Relaxed structures from a DFT study of the reaction WF6 → WF5* + F* (dissociative adsorption) on bare wurtzite ZnO(10-10)

They can include metastable forms and reference structures, such as a clean host or a free molecule. Learned potentials proposed many of the starting structures, and made any amorphous part.

A slab (F6O64WZn64), relaxed in r2SCAN+rVV10 with the first 64 atoms held:
135
Lattice="12.9027 0 0 0 10.3924 0 0 0 25" pbc="T T F"
O 1.611 1.972 6
O 4.837 1.972 6
O 8.062 1.972 6
O 11.288 1.972 6
O 1.611 7.168 6
O 4.837 7.168 6
O 8.062 7.168 6
O 11.288 7.168 6
Zn 1.607 0.163 6.344
Zn 4.833 0.163 6.344
Zn 8.059 0.163 6.344
Zn 11.284 0.163 6.344
Zn 1.607 5.359 6.344
Zn 4.833 5.359 6.344
Zn 8.059 5.359 6.344
Zn 11.284 5.359 6.344
Zn 3.224 2.578 6.815
Zn 6.45 2.578 6.815
Zn 9.675 2.578 6.815
Zn 12.901 2.578 6.815
Zn 3.224 7.774 6.815
Zn 6.45 7.774 6.815
Zn 9.675 7.774 6.815
Zn 12.901 7.774 6.815
O 3.22 4.541 6.964
O 6.446 4.541 6.964
O 9.671 4.541 6.964
O 12.897 4.541 6.964
O 3.22 9.737 6.964
O 6.446 9.737 6.964
O 9.671 9.737 6.964
O 12.897 9.737 6.964
O 0.003 1.941 8.765
O 3.228 1.941 8.765
O 6.454 1.941 8.765
O 9.68 1.941 8.765
O 0.003 7.137 8.765
O 3.228 7.137 8.765
O 6.454 7.137 8.765
O 9.68 7.137 8.765
Zn -0.001 5.179 8.878
Zn 3.225 5.179 8.878
Zn 6.45 5.179 8.878
Zn 9.676 5.179 8.878
Zn -0.001 10.376 8.878
Zn 3.225 10.376 8.878
Zn 6.45 10.376 8.878
Zn 9.676 10.376 8.878
Zn 1.616 2.556 9.675
Zn 4.841 2.556 9.675
Zn 8.067 2.556 9.675
Zn 11.293 2.556 9.675
Zn 1.616 7.752 9.675
Zn 4.841 7.752 9.675
Zn 8.067 7.752 9.675
Zn 11.293 7.752 9.675
O 1.612 4.53 9.758
O 4.838 4.53 9.758
O 8.064 4.53 9.758
O 11.289 4.53 9.758
O 1.612 9.726 9.758
O 4.838 9.726 9.758
O 8.064 9.726 9.758
O 11.289 9.726 9.758
O 1.6 1.933 11.569
O 4.839 1.936 11.562
O 8.079 1.933 11.568
O 11.291 1.941 11.556
Zn 1.624 5.171 11.633
Zn 4.84 5.163 11.643
Zn 8.054 5.171 11.633
Zn 11.291 5.166 11.63
O 1.606 7.146 11.568
O 4.84 7.14 11.579
O 8.073 7.146 11.568
O 11.291 7.136 11.552
Zn 1.62 10.352 11.631
Zn 4.839 10.351 11.641
Zn 8.056 10.352 11.63
Zn 11.291 10.372 11.606
Zn 3.221 2.584 12.444
Zn 6.457 2.584 12.444
Zn 9.694 2.599 12.46
Zn 12.887 2.599 12.461
O 0.005 4.55 12.524
O 9.674 4.551 12.523
Zn 3.217 7.774 12.476
Zn 6.463 7.774 12.477
Zn 9.697 7.758 12.477
Zn 12.886 7.756 12.478
O 3.224 9.735 12.544
O 6.454 9.735 12.545
O 9.698 9.732 12.533
O 12.882 9.731 12.534
O 3.226 4.544 12.55
O 6.453 4.544 12.551
Zn 0.084 0.029 14.363
Zn 9.59 0.032 14.36
O 3.23 1.934 14.354
O 6.447 1.934 14.354
O 9.717 1.967 14.361
O 12.86 1.965 14.363
O 9.694 7.125 14.354
O 12.889 7.125 14.355
O 3.191 7.151 14.397
O 6.49 7.152 14.397
Zn 0.026 5.133 14.457
Zn 9.655 5.134 14.456
Zn 3.217 5.179 14.504
Zn 6.464 5.18 14.504
Zn 3.244 10.358 14.494
Zn 6.433 10.358 14.495
Zn 1.607 2.719 14.994
Zn 8.067 2.722 14.995
Zn 4.837 2.77 14.973
Zn 4.84 7.915 14.998
Zn 1.561 7.942 15.076
Zn 8.12 7.941 15.077
Zn 11.288 2.751 15.256
O 1.615 4.535 15.308
O 8.066 4.538 15.309
O 4.841 4.581 15.301
O 11.292 4.627 15.305
O 4.838 9.735 15.315
O 1.599 9.782 15.266
O 8.078 9.781 15.266
Zn 11.292 7.472 15.354
O 11.287 9.818 15.38
F 11.277 1.466 16.878
F 10.112 8.27 16.9
F 12.47 8.276 16.9
W 11.287 9.889 17.236
F 0.057 0.108 17.704
F 9.613 0.094 17.714
F 11.295 9.15 18.937

A slab (F6O64WZn64), relaxed in r2SCAN+rVV10 with the first 64 atoms held:
135
Lattice="12.9027 0 0 0 10.3924 0 0 0 25" pbc="T T F"
O 1.611 1.972 6
O 4.837 1.972 6
O 8.062 1.972 6
O 11.288 1.972 6
O 1.611 7.168 6
O 4.837 7.168 6
O 8.062 7.168 6
O 11.288 7.168 6
Zn 1.607 0.163 6.344
Zn 4.833 0.163 6.344
Zn 8.059 0.163 6.344
Zn 11.284 0.163 6.344
Zn 1.607 5.359 6.344
Zn 4.833 5.359 6.344
Zn 8.059 5.359 6.344
Zn 11.284 5.359 6.344
Zn 3.224 2.578 6.815
Zn 6.45 2.578 6.815
Zn 9.675 2.578 6.815
Zn 12.901 2.578 6.815
Zn 3.224 7.774 6.815
Zn 6.45 7.774 6.815
Zn 9.675 7.774 6.815
Zn 12.901 7.774 6.815
O 3.22 4.541 6.964
O 6.446 4.541 6.964
O 9.671 4.541 6.964
O 12.897 4.541 6.964
O 3.22 9.737 6.964
O 6.446 9.737 6.964
O 9.671 9.737 6.964
O 12.897 9.737 6.964
O 0.003 1.941 8.765
O 3.228 1.941 8.765
O 6.454 1.941 8.765
O 9.68 1.941 8.765
O 0.003 7.137 8.765
O 3.228 7.137 8.765
O 6.454 7.137 8.765
O 9.68 7.137 8.765
Zn -0.001 5.179 8.878
Zn 3.225 5.179 8.878
Zn 6.45 5.179 8.878
Zn 9.676 5.179 8.878
Zn -0.001 10.376 8.878
Zn 3.225 10.376 8.878
Zn 6.45 10.376 8.878
Zn 9.676 10.376 8.878
Zn 1.616 2.556 9.675
Zn 4.841 2.556 9.675
Zn 8.067 2.556 9.675
Zn 11.293 2.556 9.675
Zn 1.616 7.752 9.675
Zn 4.841 7.752 9.675
Zn 8.067 7.752 9.675
Zn 11.293 7.752 9.675
O 1.612 4.53 9.758
O 4.838 4.53 9.758
O 8.064 4.53 9.758
O 11.289 4.53 9.758
O 1.612 9.726 9.758
O 4.838 9.726 9.758
O 8.064 9.726 9.758
O 11.289 9.726 9.758
O 11.289 1.94 11.545
O 1.59 1.932 11.567
O 4.833 1.933 11.568
O 8.074 1.93 11.559
Zn 4.836 5.147 11.643
Zn 1.622 5.164 11.636
Zn 8.052 5.165 11.636
Zn 11.288 5.168 11.629
O 1.604 7.143 11.572
O 4.842 7.126 11.562
O 8.073 7.142 11.567
O 11.292 7.141 11.559
Zn 1.617 10.352 11.633
Zn 4.849 10.351 11.642
Zn 8.075 10.351 11.638
Zn 11.293 10.373 11.615
Zn 6.458 2.57 12.448
Zn 9.693 2.613 12.44
Zn 3.228 7.774 12.447
Zn 3.208 2.566 12.457
Zn 12.876 2.617 12.456
O 3.224 4.525 12.542
O 6.451 4.53 12.544
O 0.001 4.571 12.534
O 9.673 4.567 12.531
Zn 6.453 7.772 12.451
Zn 9.69 7.757 12.471
Zn 12.888 7.757 12.481
O 3.229 9.733 12.54
O 12.884 9.726 12.545
O 6.466 9.732 12.551
O 9.708 9.725 12.559
O 9.69 1.952 14.302
O 12.839 1.972 14.333
Zn 9.619 0.028 14.405
Zn 0.121 0.051 14.376
O 3.192 1.925 14.375
O 6.456 1.924 14.363
O 3.236 7.102 14.352
O 6.454 7.118 14.362
O 9.688 7.144 14.377
O 12.87 7.136 14.395
Zn 3.223 5.131 14.495
Zn 6.446 5.146 14.498
Zn 9.681 5.136 14.482
Zn 12.887 5.122 14.489
Zn 3.247 10.351 14.496
Zn 6.47 10.354 14.505
Zn 1.563 2.719 15.031
Zn 4.828 2.719 14.983
Zn 8.082 2.734 14.989
Zn 1.622 7.878 14.998
Zn 4.836 7.926 14.987
Zn 8.057 7.913 15.014
O 1.616 9.702 15.24
Zn 11.255 2.669 15.298
O 1.605 4.547 15.302
O 4.837 4.534 15.305
O 11.282 4.544 15.308
O 8.065 4.552 15.298
Zn 11.278 7.681 15.253
O 4.856 9.74 15.308
O 8.105 9.737 15.291
O 11.347 9.837 15.451
F 10.597 1.474 16.83
F 12.864 0.945 16.887
F 11.039 8.099 17.161
W 11.464 10.112 17.324
F 9.693 9.89 17.791
F 0.056 9.16 17.852
F 11.568 0.499 19.005

A slab (F6O64WZn64), relaxed in r2SCAN+rVV10 with the first 64 atoms held:
135
Lattice="12.9027 0 0 0 10.3924 0 0 0 25" pbc="T T F"
O 1.611 1.972 6
O 4.837 1.972 6
O 8.062 1.972 6
O 11.288 1.972 6
O 1.611 7.168 6
O 4.837 7.168 6
O 8.062 7.168 6
O 11.288 7.168 6
Zn 1.607 0.163 6.344
Zn 4.833 0.163 6.344
Zn 8.059 0.163 6.344
Zn 11.284 0.163 6.344
Zn 1.607 5.359 6.344
Zn 4.833 5.359 6.344
Zn 8.059 5.359 6.344
Zn 11.284 5.359 6.344
Zn 3.224 2.578 6.815
Zn 6.45 2.578 6.815
Zn 9.676 2.578 6.815
Zn 12.901 2.578 6.815
Zn 3.224 7.774 6.815
Zn 6.45 7.774 6.815
Zn 9.676 7.774 6.815
Zn 12.901 7.774 6.815
O 3.22 4.541 6.964
O 6.446 4.541 6.964
O 9.672 4.541 6.964
O 12.897 4.541 6.964
O 3.22 9.737 6.964
O 6.446 9.737 6.964
O 9.672 9.737 6.964
O 12.897 9.737 6.964
O 0.003 1.941 8.765
O 3.228 1.941 8.765
O 6.454 1.941 8.765
O 9.68 1.941 8.765
O 0.003 7.137 8.765
O 3.228 7.137 8.765
O 6.454 7.137 8.765
O 9.68 7.137 8.765
Zn -0.001 5.179 8.878
Zn 3.225 5.179 8.878
Zn 6.45 5.179 8.878
Zn 9.676 5.179 8.878
Zn -0.001 10.376 8.878
Zn 3.225 10.376 8.878
Zn 6.45 10.376 8.878
Zn 9.676 10.376 8.878
Zn 1.616 2.556 9.675
Zn 4.841 2.556 9.675
Zn 8.067 2.556 9.675
Zn 11.293 2.556 9.675
Zn 1.616 7.752 9.675
Zn 4.841 7.752 9.675
Zn 8.067 7.752 9.675
Zn 11.293 7.752 9.675
O 1.612 4.53 9.758
O 4.838 4.53 9.758
O 8.064 4.53 9.758
O 11.289 4.53 9.758
O 1.612 9.726 9.758
O 4.838 9.726 9.758
O 8.064 9.726 9.758
O 11.289 9.726 9.758
O 1.601 1.932 11.572
O 4.84 1.941 11.562
O 8.079 1.932 11.572
O 11.291 1.935 11.553
Zn 1.628 5.181 11.626
Zn 4.839 5.163 11.648
Zn 8.051 5.181 11.626
Zn 11.29 5.18 11.621
O 4.84 7.14 11.584
O 11.291 7.144 11.552
O 1.597 7.153 11.572
O 8.083 7.153 11.572
Zn 1.625 10.348 11.631
Zn 8.054 10.348 11.631
Zn 4.839 10.353 11.639
Zn 11.29 10.365 11.604
Zn 3.221 2.59 12.445
Zn 6.459 2.59 12.444
Zn 9.698 2.586 12.461
Zn 12.884 2.586 12.461
O 0.002 4.538 12.503
O 9.676 4.538 12.503
Zn 3.212 7.769 12.484
Zn 6.467 7.769 12.484
Zn 9.708 7.766 12.503
Zn 12.874 7.766 12.503
O 3.228 9.732 12.539
O 6.451 9.732 12.539
O 9.697 9.743 12.535
O 12.884 9.743 12.535
O 3.221 4.55 12.557
O 6.457 4.55 12.557
O 6.437 1.928 14.35
Zn 0.068 0.068 14.355
Zn 9.611 0.067 14.356
O 3.243 1.928 14.35
O 9.75 2.017 14.387
O 12.832 2.017 14.387
Zn 0.079 5.105 14.405
Zn 9.6 5.106 14.405
O 9.695 7.09 14.353
O 12.886 7.09 14.353
O 3.17 7.163 14.411
O 6.508 7.162 14.411
Zn 3.208 5.192 14.516
Zn 6.472 5.192 14.516
Zn 3.254 10.347 14.486
Zn 6.425 10.347 14.486
Zn 1.623 2.687 15.006
Zn 8.056 2.687 15.006
Zn 4.84 2.783 14.97
Zn 4.839 7.899 14.999
Zn 1.518 7.965 15.076
Zn 8.161 7.965 15.075
O 1.592 9.808 15.238
O 8.088 9.807 15.238
Zn 11.291 2.838 15.323
O 1.621 4.507 15.323
O 8.058 4.507 15.323
O 4.84 4.594 15.3
O 11.291 4.77 15.331
O 4.839 9.722 15.315
O 11.291 9.86 15.343
Zn 11.291 7.082 15.477
F 10.123 8.215 16.831
F 12.462 8.218 16.832
F 11.29 1.475 16.899
W 11.292 9.851 17.171
F 9.607 0.048 17.625
F 0.072 0.051 17.627
F 11.29 9.113 18.882

A slab (F6O64WZn64), relaxed in r2SCAN+rVV10 with the first 64 atoms held:
135
Lattice="12.9027 0 0 0 10.3924 0 0 0 25" pbc="T T F"
O 1.611 1.972 6
O 4.837 1.972 6
O 8.062 1.972 6
O 11.288 1.972 6
O 1.611 7.168 6
O 4.837 7.168 6
O 8.062 7.168 6
O 11.288 7.168 6
Zn 1.607 0.163 6.344
Zn 4.833 0.163 6.344
Zn 8.059 0.163 6.344
Zn 11.284 0.163 6.344
Zn 1.607 5.359 6.344
Zn 4.833 5.359 6.344
Zn 8.059 5.359 6.344
Zn 11.284 5.359 6.344
Zn 3.224 2.578 6.815
Zn 6.45 2.578 6.815
Zn 9.675 2.578 6.815
Zn 12.901 2.578 6.815
Zn 3.224 7.774 6.815
Zn 6.45 7.774 6.815
Zn 9.675 7.774 6.815
Zn 12.901 7.774 6.815
O 3.22 4.541 6.964
O 6.446 4.541 6.964
O 9.671 4.541 6.964
O 12.897 4.541 6.964
O 3.22 9.737 6.964
O 6.446 9.737 6.964
O 9.671 9.737 6.964
O 12.897 9.737 6.964
O 0.003 1.941 8.765
O 3.228 1.941 8.765
O 6.454 1.941 8.765
O 9.68 1.941 8.765
O 0.003 7.137 8.765
O 3.228 7.137 8.765
O 6.454 7.137 8.765
O 9.68 7.137 8.765
Zn -0.001 5.179 8.878
Zn 3.225 5.179 8.878
Zn 6.45 5.179 8.878
Zn 9.676 5.179 8.878
Zn -0.001 10.376 8.878
Zn 3.225 10.376 8.878
Zn 6.45 10.376 8.878
Zn 9.676 10.376 8.878
Zn 1.616 2.556 9.675
Zn 4.841 2.556 9.675
Zn 8.067 2.556 9.675
Zn 11.293 2.556 9.675
Zn 1.616 7.752 9.675
Zn 4.841 7.752 9.675
Zn 8.067 7.752 9.675
Zn 11.293 7.752 9.675
O 1.612 4.53 9.758
O 4.838 4.53 9.758
O 8.064 4.53 9.758
O 11.289 4.53 9.758
O 1.612 9.726 9.758
O 4.838 9.726 9.758
O 8.064 9.726 9.758
O 11.289 9.726 9.758
O 11.312 1.934 11.545
O 8.053 7.141 11.541
O 11.313 7.152 11.545
O 1.598 1.927 11.571
O 4.832 1.931 11.566
O 8.049 1.915 11.557
Zn 1.639 5.196 11.618
Zn 4.849 5.163 11.65
Zn 8.033 5.177 11.619
Zn 11.282 5.19 11.616
O 4.869 7.141 11.596
O 1.583 7.172 11.606
Zn 1.621 10.34 11.636
Zn 8.045 10.336 11.638
Zn 11.307 10.369 11.603
Zn 4.853 10.34 11.651
Zn 9.683 2.542 12.414
Zn 12.894 2.611 12.45
O 9.668 4.489 12.436
Zn 9.682 7.805 12.414
Zn 3.216 2.576 12.455
Zn 6.447 2.581 12.457
O 3.223 4.54 12.548
O 0.008 4.568 12.5
Zn 3.239 7.774 12.468
O 9.711 9.775 12.543
O 6.455 4.543 12.577
Zn 6.501 7.742 12.561
Zn 12.851 7.767 12.56
O 3.226 9.736 12.55
O 6.456 9.709 12.559
O 12.882 9.745 12.573
O 9.647 7.055 14.163
O 9.732 1.985 14.333
Zn 9.514 5.11 14.299
Zn 9.625 0.025 14.394
Zn 0.091 0.091 14.377
O 3.204 1.922 14.373
O 6.436 1.875 14.35
O 12.82 2.043 14.378
Zn 0.092 5.155 14.388
O 3.228 7.139 14.394
Zn 3.237 5.163 14.502
Zn 6.472 5.195 14.55
O 6.58 7.163 14.496
O 12.818 7.161 14.485
Zn 3.249 10.339 14.505
Zn 6.477 10.282 14.52
Zn 1.6 2.717 15.043
Zn 4.844 2.729 14.971
Zn 8.05 2.654 14.99
Zn 1.586 7.916 15.015
Zn 4.895 7.89 15.018
Zn 11.239 2.918 15.169
O 11.257 4.816 15.22
O 1.619 4.548 15.317
O 4.846 4.542 15.303
O 8.063 4.467 15.32
Zn 8.312 7.877 15.317
O 1.584 9.749 15.254
O 4.842 9.717 15.318
O 8.129 9.757 15.294
Zn 11.14 6.921 15.449
O 11.329 10.153 15.595
F 9.845 7.532 16.698
F 10.868 1.964 16.993
F 0.255 0.967 17.106
W 11.495 0.149 17.355
F 12.236 8.909 17.757
F 9.751 10.163 17.751
F 11.68 0.67 19.143

A slab (F6O64WZn64), relaxed in r2SCAN+rVV10 with the first 64 atoms held:
135
Lattice="12.9027 0 0 0 10.3924 0 0 0 25" pbc="T T F"
O 1.611 1.972 6
O 4.837 1.972 6
O 8.062 1.972 6
O 11.288 1.972 6
O 1.611 7.168 6
O 4.837 7.168 6
O 8.062 7.168 6
O 11.288 7.168 6
Zn 1.607 0.163 6.344
Zn 4.833 0.163 6.344
Zn 8.059 0.163 6.344
Zn 11.284 0.163 6.344
Zn 1.607 5.359 6.344
Zn 4.833 5.359 6.344
Zn 8.059 5.359 6.344
Zn 11.284 5.359 6.344
Zn 3.224 2.578 6.815
Zn 6.45 2.578 6.815
Zn 9.675 2.578 6.815
Zn 12.901 2.578 6.815
Zn 3.224 7.774 6.815
Zn 6.45 7.774 6.815
Zn 9.675 7.774 6.815
Zn 12.901 7.774 6.815
O 3.22 4.541 6.964
O 6.446 4.541 6.964
O 9.671 4.541 6.964
O 12.897 4.541 6.964
O 3.22 9.737 6.964
O 6.446 9.737 6.964
O 9.671 9.737 6.964
O 12.897 9.737 6.964
O 0.003 1.941 8.765
O 3.228 1.941 8.765
O 6.454 1.941 8.765
O 9.68 1.941 8.765
O 0.003 7.137 8.765
O 3.228 7.137 8.765
O 6.454 7.137 8.765
O 9.68 7.137 8.765
Zn -0.001 5.179 8.878
Zn 3.225 5.179 8.878
Zn 6.45 5.179 8.878
Zn 9.676 5.179 8.878
Zn -0.001 10.376 8.878
Zn 3.225 10.376 8.878
Zn 6.45 10.376 8.878
Zn 9.676 10.376 8.878
Zn 1.616 2.556 9.675
Zn 4.841 2.556 9.675
Zn 8.067 2.556 9.675
Zn 11.293 2.556 9.675
Zn 1.616 7.752 9.675
Zn 4.841 7.752 9.675
Zn 8.067 7.752 9.675
Zn 11.293 7.752 9.675
O 1.612 4.53 9.758
O 4.838 4.53 9.758
O 8.064 4.53 9.758
O 11.289 4.53 9.758
O 1.612 9.726 9.758
O 4.838 9.726 9.758
O 8.064 9.726 9.758
O 11.289 9.726 9.758
O 11.27 1.934 11.545
O 1.627 7.141 11.541
O 11.269 7.152 11.545
O 1.632 1.915 11.557
O 4.848 1.93 11.566
O 8.082 1.927 11.572
Zn 1.645 5.177 11.618
Zn 4.829 5.163 11.65
Zn 8.039 5.196 11.618
Zn 11.298 5.19 11.616
O 4.811 7.141 11.596
O 8.097 7.172 11.606
Zn 1.634 10.336 11.638
Zn 8.059 10.34 11.636
Zn 11.273 10.369 11.603
Zn 4.826 10.339 11.651
Zn 12.9 2.541 12.414
O 0.01 4.488 12.436
Zn 12.901 7.806 12.413
Zn 3.233 2.582 12.457
Zn 6.464 2.575 12.455
Zn 9.689 2.612 12.451
O 6.455 4.54 12.548
O 9.67 4.568 12.501
Zn 6.441 7.774 12.467
O 12.87 9.776 12.543
O 3.223 4.543 12.577
Zn 3.179 7.742 12.562
Zn 9.732 7.767 12.56
O 3.222 9.709 12.56
O 6.453 9.736 12.551
O 9.7 9.745 12.574
O 0.032 7.056 14.162
O 12.851 1.985 14.333
Zn 0.165 5.111 14.297
Zn 0.056 0.025 14.394
Zn 9.589 0.091 14.379
O 3.244 1.875 14.35
O 6.477 1.922 14.373
O 9.763 2.042 14.379
Zn 9.587 5.155 14.389
O 6.451 7.139 14.394
Zn 3.206 5.195 14.55
Zn 6.441 5.164 14.502
O 3.099 7.163 14.496
O 9.764 7.161 14.486
Zn 3.202 10.283 14.52
Zn 6.431 10.339 14.505
Zn 1.63 2.656 14.989
Zn 4.837 2.728 14.971
Zn 8.08 2.718 15.042
Zn 4.784 7.891 15.017
Zn 8.093 7.916 15.015
Zn 11.345 2.918 15.17
O 11.324 4.816 15.22
O 1.615 4.469 15.32
O 4.833 4.541 15.303
O 8.059 4.549 15.317
Zn 1.368 7.876 15.318
O 4.837 9.718 15.318
O 8.096 9.75 15.256
O 1.55 9.755 15.293
Zn 11.443 6.921 15.448
O 11.254 10.153 15.599
F 12.74 7.531 16.698
F 11.715 1.963 16.992
F 9.428 0.961 17.114
W 11.093 0.148 17.359
F 12.839 10.164 17.749
F 10.356 8.908 17.768
F 10.915 0.673 19.147

A slab (F6O64WZn64), relaxed in r2SCAN+rVV10 with the first 64 atoms held:
135
Lattice="12.9027 0 0 0 10.3924 0 0 0 25" pbc="T T F"
O 1.611 1.972 6
O 4.837 1.972 6
O 8.062 1.972 6
O 11.288 1.972 6
O 1.611 7.168 6
O 4.837 7.168 6
O 8.062 7.168 6
O 11.288 7.168 6
Zn 1.607 0.163 6.344
Zn 4.833 0.163 6.344
Zn 8.059 0.163 6.344
Zn 11.284 0.163 6.344
Zn 1.607 5.359 6.344
Zn 4.833 5.359 6.344
Zn 8.059 5.359 6.344
Zn 11.284 5.359 6.344
Zn 3.224 2.578 6.815
Zn 6.45 2.578 6.815
Zn 9.675 2.578 6.815
Zn 12.901 2.578 6.815
Zn 3.224 7.774 6.815
Zn 6.45 7.774 6.815
Zn 9.675 7.774 6.815
Zn 12.901 7.774 6.815
O 3.22 4.541 6.964
O 6.446 4.541 6.964
O 9.671 4.541 6.964
O 12.897 4.541 6.964
O 3.22 9.737 6.964
O 6.446 9.737 6.964
O 9.671 9.737 6.964
O 12.897 9.737 6.964
O 0.003 1.941 8.765
O 3.228 1.941 8.765
O 6.454 1.941 8.765
O 9.68 1.941 8.765
O 0.003 7.137 8.765
O 3.228 7.137 8.765
O 6.454 7.137 8.765
O 9.68 7.137 8.765
Zn -0.001 5.179 8.878
Zn 3.225 5.179 8.878
Zn 6.45 5.179 8.878
Zn 9.676 5.179 8.878
Zn -0.001 10.376 8.878
Zn 3.225 10.376 8.878
Zn 6.45 10.376 8.878
Zn 9.676 10.376 8.878
Zn 1.616 2.556 9.675
Zn 4.841 2.556 9.675
Zn 8.067 2.556 9.675
Zn 11.293 2.556 9.675
Zn 1.616 7.752 9.675
Zn 4.841 7.752 9.675
Zn 8.067 7.752 9.675
Zn 11.293 7.752 9.675
O 1.612 4.53 9.758
O 4.838 4.53 9.758
O 8.064 4.53 9.758
O 11.289 4.53 9.758
O 1.612 9.726 9.758
O 4.838 9.726 9.758
O 8.064 9.726 9.758
O 11.289 9.726 9.758
O 11.263 1.928 11.536
O 1.639 7.14 11.536
O 11.262 7.154 11.544
O 1.628 1.911 11.555
O 4.823 1.928 11.571
O 8.057 1.917 11.56
Zn 1.651 5.175 11.617
Zn 8.033 5.201 11.615
Zn 11.293 5.191 11.615
O 4.818 7.14 11.598
O 8.101 7.177 11.608
Zn 1.651 10.335 11.632
Zn 11.264 10.365 11.608
Zn 4.823 5.159 11.651
Zn 4.838 10.337 11.657
Zn 8.08 10.332 11.653
Zn 12.895 2.545 12.399
Zn 6.442 2.575 12.445
Zn 9.67 2.603 12.416
O 0.01 4.489 12.418
Zn 0.003 7.801 12.393
Zn 3.211 2.57 12.491
O 6.452 4.541 12.548
O 9.662 4.563 12.491
Zn 6.445 7.772 12.473
O 12.878 9.771 12.524
O 3.222 4.534 12.58
Zn 3.186 7.74 12.565
Zn 9.732 7.775 12.566
O 3.231 9.708 12.569
O 6.468 9.734 12.565
O 9.715 9.752 12.631
O 0.039 7.04 14.13
Zn 0.111 0.039 14.349
O 9.711 2.014 14.322
O 12.804 1.991 14.308
Zn 0.178 5.089 14.282
O 3.19 1.868 14.39
O 6.44 1.92 14.362
Zn 9.565 5.176 14.37
O 6.472 7.151 14.406
Zn 9.676 0.067 14.478
Zn 6.431 5.172 14.503
O 3.114 7.142 14.493
O 9.76 7.18 14.497
Zn 3.212 10.272 14.539
Zn 6.465 10.341 14.519
Zn 3.196 5.168 14.554
Zn 4.799 2.716 14.976
Zn 8.051 2.73 14.98
Zn 4.789 7.885 15.017
Zn 8.096 7.957 15.041
Zn 1.564 2.611 15.102
Zn 11.272 2.924 15.09
O 11.315 4.812 15.172
O 1.608 4.448 15.326
O 4.832 4.532 15.302
O 8.054 4.55 15.306
Zn 1.376 7.83 15.306
O 1.554 9.713 15.291
O 4.86 9.713 15.317
O 8.133 9.79 15.329
Zn 11.455 6.887 15.416
O 11.406 10.24 15.734
F 12.792 7.366 16.675
F 10.725 2.048 16.914
F 0.298 1.441 16.993
W 11.666 0.422 17.429
F 10.115 9.988 17.98
F 12.769 9.53 18.08
F 11.648 1.29 19.085

A slab (F6O64WZn64), relaxed in r2SCAN+rVV10 with the first 64 atoms held:
135
Lattice="12.9027 0 0 0 10.3924 0 0 0 25" pbc="T T F"
O 1.611 1.972 6
O 4.837 1.972 6
O 8.062 1.972 6
O 11.288 1.972 6
O 1.611 7.168 6
O 4.837 7.168 6
O 8.062 7.168 6
O 11.288 7.168 6
Zn 1.607 0.163 6.344
Zn 4.833 0.163 6.344
Zn 8.059 0.163 6.344
Zn 11.284 0.163 6.344
Zn 1.607 5.359 6.344
Zn 4.833 5.359 6.344
Zn 8.059 5.359 6.344
Zn 11.284 5.359 6.344
Zn 3.224 2.578 6.815
Zn 6.45 2.578 6.815
Zn 9.676 2.578 6.815
Zn 12.901 2.578 6.815
Zn 3.224 7.774 6.815
Zn 6.45 7.774 6.815
Zn 9.676 7.774 6.815
Zn 12.901 7.774 6.815
O 3.22 4.541 6.964
O 6.446 4.541 6.964
O 9.672 4.541 6.964
O 12.897 4.541 6.964
O 3.22 9.737 6.964
O 6.446 9.737 6.964
O 9.672 9.737 6.964
O 12.897 9.737 6.964
O 0.003 1.941 8.765
O 3.228 1.941 8.765
O 6.454 1.941 8.765
O 9.68 1.941 8.765
O 0.003 7.137 8.765
O 3.228 7.137 8.765
O 6.454 7.137 8.765
O 9.68 7.137 8.765
Zn -0.001 5.179 8.878
Zn 3.225 5.179 8.878
Zn 6.45 5.179 8.878
Zn 9.676 5.179 8.878
Zn -0.001 10.376 8.878
Zn 3.225 10.376 8.878
Zn 6.45 10.376 8.878
Zn 9.676 10.376 8.878
Zn 1.616 2.556 9.675
Zn 4.841 2.556 9.675
Zn 8.067 2.556 9.675
Zn 11.293 2.556 9.675
Zn 1.616 7.752 9.675
Zn 4.841 7.752 9.675
Zn 8.067 7.752 9.675
Zn 11.293 7.752 9.675
O 1.612 4.53 9.758
O 4.838 4.53 9.758
O 8.064 4.53 9.758
O 11.289 4.53 9.758
O 1.612 9.726 9.758
O 4.838 9.726 9.758
O 8.064 9.726 9.758
O 11.289 9.726 9.758
O 11.271 1.934 11.544
O 1.627 7.141 11.541
O 11.27 7.152 11.546
O 1.632 1.915 11.556
O 4.848 1.93 11.566
O 8.082 1.927 11.571
Zn 1.646 5.177 11.619
Zn 8.039 5.196 11.618
Zn 11.299 5.19 11.616
O 4.811 7.141 11.596
O 8.096 7.172 11.605
Zn 1.634 10.335 11.638
Zn 8.058 10.34 11.636
Zn 11.274 10.368 11.603
Zn 4.829 5.163 11.65
Zn 4.825 10.339 11.651
Zn 12.9 2.541 12.413
Zn 9.689 2.612 12.449
O 0.01 4.488 12.436
Zn 12.901 7.804 12.414
Zn 3.233 2.581 12.458
Zn 6.464 2.575 12.456
O 6.455 4.54 12.548
O 9.67 4.568 12.5
Zn 6.44 7.774 12.468
O 12.87 9.775 12.545
O 3.223 4.543 12.578
Zn 3.179 7.742 12.562
Zn 9.731 7.766 12.56
O 3.222 9.709 12.56
O 6.453 9.736 12.551
O 9.699 9.744 12.573
O 0.034 7.054 14.163
O 12.851 1.985 14.332
Zn 0.167 5.109 14.297
Zn 0.055 0.026 14.395
Zn 9.588 0.091 14.376
O 3.246 1.874 14.351
O 6.476 1.922 14.374
O 9.764 2.043 14.376
Zn 9.585 5.153 14.389
O 6.453 7.138 14.395
Zn 6.443 5.162 14.503
O 3.098 7.163 14.497
O 9.763 7.16 14.484
Zn 3.202 10.281 14.521
Zn 6.43 10.338 14.505
Zn 3.206 5.195 14.55
Zn 1.631 2.653 14.99
Zn 4.837 2.729 14.972
Zn 8.082 2.712 15.046
Zn 4.785 7.887 15.018
Zn 8.094 7.918 15.015
Zn 11.345 2.919 15.168
O 11.324 4.817 15.219
O 1.616 4.466 15.321
O 4.833 4.543 15.303
O 8.06 4.544 15.318
Zn 1.365 7.878 15.318
O 4.837 9.715 15.319
O 1.549 9.758 15.296
O 8.096 9.751 15.256
Zn 11.442 6.918 15.448
O 11.252 10.158 15.6
F 12.734 7.534 16.698
F 11.718 1.968 16.992
F 9.424 0.978 17.103
W 11.085 0.156 17.359
F 10.336 8.922 17.767
F 12.826 10.163 17.759
F 10.898 0.688 19.143
